Relaxed structures: I4/mmm BaO2(001) on Pmc21 ScAlN2(010) [wurtzite (10-10)]

6 cells of BaO2(001) on 5 of ScAlN2(010), with [120] along [201]; the film is strained by −2.0% and −3.0% in the plane and +1.4% along its normal. The learned potential PET-MAD placed the film on the substrate, for up to three pairs of terminations. DFT then relaxed up to 6 Å on each side of the interface, with the rest of the substrate held and the rest of the film rigid, and the same atoms of each slab alone.

The interface (40 Al, 36 Ba, 80 N, 72 O and 40 Sc atoms), relaxed in r2SCAN+rVV10:
268
Lattice="-6.6435 4.9339 0 -3.3217 -9.8678 0 0 0 56" pbc="T T F"
N -6.65 -7.006 6.79
N -3.328 -7.006 6.79
Sc -6.649 -4.965 6.765
Sc -3.328 -4.965 6.765
N -6.65 -2.072 6.79
N -3.328 -2.072 6.79
Sc -6.649 -0.031 6.765
Sc -3.328 -0.031 6.765
N -6.65 2.862 6.79
Sc -6.649 4.903 6.765
Al -4.989 -7.435 7.627
Al -8.311 -2.501 7.627
Al -4.989 -2.501 7.627
Al -1.667 -2.501 7.627
Al -4.989 2.433 7.627
N -8.311 -4.423 7.772
N -4.989 -4.423 7.772
N -1.667 -4.423 7.772
N -4.989 0.511 7.772
N -1.667 0.511 7.772
N -4.988 -6.898 9.441
N -8.31 -1.964 9.441
N -4.988 -1.964 9.441
N -1.666 -1.964 9.441
N -4.988 2.97 9.441
Al -8.309 -5.023 9.561
Al -4.988 -5.023 9.561
Al -8.309 -0.089 9.561
Al -4.988 -0.09 9.561
Al -1.666 -0.089 9.561
N -3.326 -9.559 10.466
Sc -6.647 -7.395 10.513
Sc -3.325 -7.395 10.513
N -6.648 -4.625 10.466
N -3.326 -4.625 10.466
Sc -6.647 -2.461 10.513
Sc -3.325 -2.461 10.513
N -6.648 0.309 10.466
N -3.326 0.309 10.466
Sc -6.647 2.473 10.513
Sc -3.322 -9.865 12.583
N -6.643 -7.093 12.63
N -3.322 -7.093 12.63
Sc -6.644 -4.931 12.583
Sc -3.322 -4.931 12.583
N -6.644 -2.159 12.63
N -3.322 -2.159 12.63
Sc -6.644 0.003 12.583
Sc -3.322 0.003 12.583
N -6.644 2.775 12.63
Al -4.983 -7.493 13.558
Al -8.304 -2.559 13.558
Al -4.983 -2.559 13.558
Al -1.661 -2.559 13.558
Al -4.983 2.375 13.558
N -8.304 -4.437 13.676
N -4.983 -4.437 13.676
N -1.661 -4.437 13.676
N -4.983 0.497 13.676
N -1.661 0.497 13.676
N -4.983 -6.904 15.329
N -8.304 -1.97 15.329
N -4.983 -1.97 15.329
N -1.661 -1.97 15.329
N -4.983 2.964 15.329
Al -8.304 -5.026 15.448
Al -4.983 -5.026 15.448
Al -8.304 -0.092 15.448
Al -4.983 -0.092 15.448
Al -1.661 -0.092 15.448
N -3.322 -9.56 16.375
Sc -6.644 -7.398 16.423
Sc -3.322 -7.398 16.423
N -6.644 -4.626 16.375
N -3.322 -4.626 16.375
Sc -6.644 -2.464 16.423
Sc -3.322 -2.464 16.423
N -6.644 0.308 16.375
N -3.322 0.308 16.375
Sc -6.644 2.47 16.423
Sc -3.322 -9.865 18.498
N -6.643 -7.093 18.546
N -3.322 -7.093 18.546
Sc -6.644 -4.931 18.498
Sc -3.322 -4.931 18.498
N -6.644 -2.159 18.546
N -3.322 -2.159 18.546
Sc -6.644 0.003 18.498
Sc -3.322 0.003 18.498
N -6.644 2.775 18.546
Al -4.983 -7.493 19.473
Al -8.304 -2.559 19.473
Al -4.983 -2.559 19.473
Al -1.661 -2.559 19.473
Al -4.983 2.375 19.473
N -8.304 -4.437 19.592
N -4.983 -4.437 19.592
N -1.661 -4.437 19.592
N -4.983 0.497 19.592
N -1.661 0.497 19.592
N -4.983 -6.904 21.244
N -8.304 -1.97 21.244
N -4.983 -1.97 21.244
N -1.661 -1.97 21.244
N -4.983 2.964 21.244
Al -8.304 -5.026 21.363
Al -4.983 -5.026 21.363
Al -8.304 -0.092 21.363
Al -4.983 -0.092 21.363
Al -1.661 -0.092 21.363
N -3.322 -9.56 22.291
Sc -6.644 -7.398 22.338
Sc -3.322 -7.398 22.338
N -6.644 -4.626 22.291
N -3.322 -4.626 22.291
Sc -6.644 -2.464 22.338
Sc -3.322 -2.464 22.338
N -6.644 0.308 22.291
N -3.322 0.308 22.291
Sc -6.644 2.47 22.338
Sc -6.643 -4.915 24.417
Sc -3.328 -4.925 24.413
Sc -6.633 -0.006 24.404
Sc -3.334 -0.013 24.399
Sc -0.007 -0.001 24.395
N -6.648 2.764 24.436
N -6.657 -7.075 24.455
N -3.328 -7.075 24.464
N -6.636 -2.155 24.473
N -3.326 -2.174 24.453
Al -1.655 -2.591 25.343
Al -4.998 -7.48 25.375
Al -4.977 -2.55 25.41
Al -8.309 -2.54 25.393
N -1.681 0.512 25.447
Al -4.994 2.361 25.364
N -1.648 -4.474 25.489
N -8.319 -4.413 25.462
N -4.98 -4.428 25.514
N -4.976 0.478 25.512
N -1.69 -1.952 27.084
N -5.059 2.986 27.109
N -4.979 -6.916 27.171
Al -8.358 -4.986 27.238
N -8.286 -2.016 27.225
N -4.955 -1.949 27.219
Al -1.66 -0.059 27.211
Al -4.938 -5.02 27.3
Al -8.261 -0.093 27.295
Al -5.063 -0.031 27.317
N -3.378 -9.599 28.116
N -3.317 0.419 28.131
Sc -3.361 -7.544 28.24
Sc -6.729 -7.107 28.214
N -6.672 -4.665 28.16
N -3.278 -4.627 28.161
Sc -3.224 -2.583 28.192
Sc -6.603 -2.547 28.245
N -6.653 0.47 28.202
Sc -6.703 2.571 28.254
O -3.098 1.134 29.437
O -1.847 -2.474 29.909
O -5.122 3.274 30.134
O -6.451 -1.816 30.258
O -3.222 -7.793 30.358
O -4.942 -4.808 30.672
Ba -2.363 -5.331 30.78
Ba -5.487 0.749 30.956
Ba -7.451 -4.173 31.108
Ba -0.888 -0.354 31.05
O -1.461 -2.907 31.282
Ba -5.77 -7.259 31.5
Ba -4.091 -2.338 31.562
O -5.104 3.257 31.639
O -6.69 -1.666 31.706
O -3.143 -7.703 31.822
O -3.264 0.039 32.069
O -4.947 -4.793 32.154
O -5.782 -7.236 33.99
O -2.423 -5.569 33.965
O -7.449 -3.989 33.964
O -4.103 -2.361 34
O -0.739 -0.674 33.963
O -5.827 0.972 33.96
Ba -3.279 0.139 34.623
Ba -3.26 -8.057 34.704
Ba -4.935 -4.798 34.742
Ba -6.623 -1.5 34.701
Ba -4.965 3.419 34.731
Ba -1.598 -3.13 34.783
O -5.771 -7.253 35.457
O -2.449 -5.608 35.457
O -7.432 -3.964 35.457
O -4.11 -2.319 35.457
O -0.788 -0.674 35.457
O -5.771 0.97 35.457
O -3.279 -8.075 37.419
O -4.94 -4.785 37.419
O -1.618 -3.141 37.419
O -6.601 -1.496 37.419
O -3.279 0.148 37.419
O -4.94 3.438 37.419
Ba -5.77 -7.252 38.166
Ba -2.448 -5.607 38.166
Ba -7.431 -3.963 38.166
Ba -4.109 -2.318 38.166
Ba -0.787 -0.674 38.166
Ba -5.77 0.971 38.166
O -3.28 -8.075 38.912
O -4.941 -4.786 38.912
O -1.619 -3.141 38.912
O -6.601 -1.497 38.912
O -3.28 0.148 38.912
O -4.941 3.437 38.912
O -5.77 -7.252 40.874
O -2.448 -5.608 40.874
O -7.431 -3.963 40.874
O -4.109 -2.318 40.874
O -0.787 -0.674 40.874
O -5.77 0.971 40.874
Ba -3.278 -8.074 41.62
Ba -4.939 -4.785 41.62
Ba -1.618 -3.141 41.62
Ba -6.6 -1.496 41.62
Ba -3.278 0.149 41.62
Ba -4.939 3.438 41.62
O -5.771 -7.253 42.366
O -2.449 -5.608 42.366
O -7.432 -3.964 42.366
O -4.11 -2.319 42.366
O -0.788 -0.674 42.366
O -5.771 0.97 42.366
O -3.279 -8.075 44.329
O -4.94 -4.785 44.329
O -1.618 -3.141 44.329
O -6.601 -1.496 44.329
O -3.279 0.148 44.329
O -4.94 3.438 44.329
Ba -5.77 -7.256 45.062
Ba -2.448 -5.612 45.062
Ba -7.431 -3.967 45.062
Ba -4.109 -2.323 45.062
Ba -0.787 -0.678 45.062
Ba -5.77 0.967 45.062
O -3.281 -8.074 45.809
O -4.942 -4.785 45.809
O -1.62 -3.14 45.809
O -6.603 -1.495 45.809
O -3.281 0.149 45.809
O -4.942 3.438 45.809
O -5.776 -7.262 47.751
O -2.454 -5.617 47.751
O -7.437 -3.973 47.751
O -4.115 -2.328 47.751
O -0.793 -0.683 47.751
O -5.776 0.961 47.751
Ba -3.281 -8.087 48.486
Ba -4.942 -4.798 48.486
Ba -1.62 -3.153 48.486
Ba -6.603 -1.509 48.486
Ba -3.281 0.136 48.486
Ba -4.942 3.425 48.486
O -5.775 -7.264 49.244
O -2.453 -5.619 49.244
O -7.436 -3.975 49.244
O -4.114 -2.33 49.244
O -0.792 -0.686 49.244
O -5.775 0.959 49.244

The strained slab of I4/mmm BaO2(001) alone (36 Ba and 72 O atoms), relaxed in r2SCAN+rVV10:
108
Lattice="-6.6435 4.9339 0 -3.3217 -9.8678 0 0 0 32" pbc="T T F"
O -3.296 -8.073 6.635
O -4.957 -4.784 6.635
O -1.635 -3.139 6.635
O -6.617 -1.494 6.635
O -3.296 0.15 6.635
O -4.957 3.44 6.635
Ba -5.786 -7.251 7.404
Ba -2.464 -5.607 7.404
Ba -7.447 -3.962 7.404
Ba -4.125 -2.317 7.404
Ba -0.803 -0.673 7.404
Ba -5.786 0.972 7.404
O -3.296 -8.072 8.126
O -4.957 -4.783 8.126
O -1.635 -3.138 8.126
O -6.617 -1.494 8.126
O -3.296 0.151 8.126
O -4.957 3.44 8.126
O -5.786 -7.245 10.085
O -2.464 -5.6 10.085
O -7.447 -3.955 10.085
O -4.125 -2.311 10.085
O -0.803 -0.666 10.085
O -5.786 0.978 10.085
Ba -3.293 -8.068 10.824
Ba -4.954 -4.779 10.824
Ba -1.633 -3.135 10.824
Ba -6.615 -1.49 10.824
Ba -3.293 0.155 10.824
Ba -4.954 3.444 10.824
O -5.785 -7.245 11.566
O -2.463 -5.6 11.566
O -7.446 -3.955 11.566
O -4.124 -2.311 11.566
O -0.802 -0.666 11.566
O -5.785 0.979 11.566
O -3.293 -8.066 13.528
O -4.954 -4.777 13.528
O -1.632 -3.132 13.528
O -6.614 -1.488 13.528
O -3.293 0.157 13.528
O -4.954 3.446 13.528
Ba -5.784 -7.244 14.274
Ba -2.462 -5.599 14.274
Ba -7.444 -3.954 14.274
Ba -4.123 -2.31 14.274
Ba -0.801 -0.665 14.274
Ba -5.783 0.98 14.274
O -3.293 -8.067 15.02
O -4.954 -4.777 15.02
O -1.633 -3.133 15.02
O -6.615 -1.488 15.02
O -3.293 0.156 15.02
O -4.954 3.446 15.02
O -5.784 -7.244 16.983
O -2.462 -5.599 16.983
O -7.445 -3.955 16.983
O -4.123 -2.31 16.983
O -0.801 -0.665 16.983
O -5.784 0.979 16.983
Ba -3.292 -8.066 17.729
Ba -4.953 -4.777 17.729
Ba -1.631 -3.132 17.729
Ba -6.614 -1.487 17.729
Ba -3.292 0.157 17.729
Ba -4.953 3.446 17.729
O -5.785 -7.245 18.475
O -2.463 -5.6 18.475
O -7.446 -3.955 18.475
O -4.124 -2.311 18.475
O -0.802 -0.666 18.475
O -5.785 0.979 18.475
O -3.293 -8.066 20.437
O -4.954 -4.777 20.437
O -1.632 -3.132 20.437
O -6.614 -1.488 20.437
O -3.293 0.157 20.437
O -4.954 3.446 20.437
Ba -5.784 -7.248 21.17
Ba -2.462 -5.603 21.17
Ba -7.444 -3.959 21.17
Ba -4.123 -2.314 21.17
Ba -0.801 -0.669 21.17
Ba -5.784 0.975 21.17
O -3.295 -8.065 21.917
O -4.956 -4.776 21.917
O -1.634 -3.131 21.917
O -6.616 -1.487 21.917
O -3.295 0.158 21.917
O -4.956 3.447 21.917
O -5.79 -7.253 23.86
O -2.468 -5.609 23.86
O -7.45 -3.964 23.86
O -4.129 -2.32 23.86
O -0.807 -0.675 23.86
O -5.79 0.97 23.86
Ba -3.295 -8.079 24.595
Ba -4.956 -4.79 24.595
Ba -1.634 -3.145 24.595
Ba -6.617 -1.5 24.595
Ba -3.295 0.144 24.595
Ba -4.956 3.434 24.595
O -5.789 -7.255 25.353
O -2.467 -5.611 25.353
O -7.45 -3.966 25.353
O -4.128 -2.322 25.353
O -0.806 -0.677 25.353
O -5.789 0.968 25.353
